Relaxed crystal structures

KMnSn (P4/nmm), relaxed in PBE:
{"group": "P4/nmm", "origin": 1, "cell": {"a": 4.858, "c": 7.786}, "sites": [["Mn", "2a", 0, 0, 0], ["K", "2c", 0, 0.5, 0.3412], ["Sn", "2c", 0, 0.5, 0.8432]]}

MnPtAl (P63/mmc), relaxed in PBE:
{"group": "P6_3/mmc", "cell": {"a": 4.333, "c": 5.441}, "sites": [["Mn", "2a", 0, 0, 0], ["Pt", "2d", "1/3", "2/3", 0.75], ["Al", "2c", "1/3", "2/3", 0.25]]}

BaMnGe (P4/nmm), relaxed in PBE:
{"group": "P4/nmm", "origin": 1, "cell": {"a": 4.324, "c": 9.538}, "sites": [["Mn", "2a", 0, 0, 0], ["Ba", "2c", 0, 0.5, 0.2888], ["Ge", "2c", 0, 0.5, 0.8576]]}
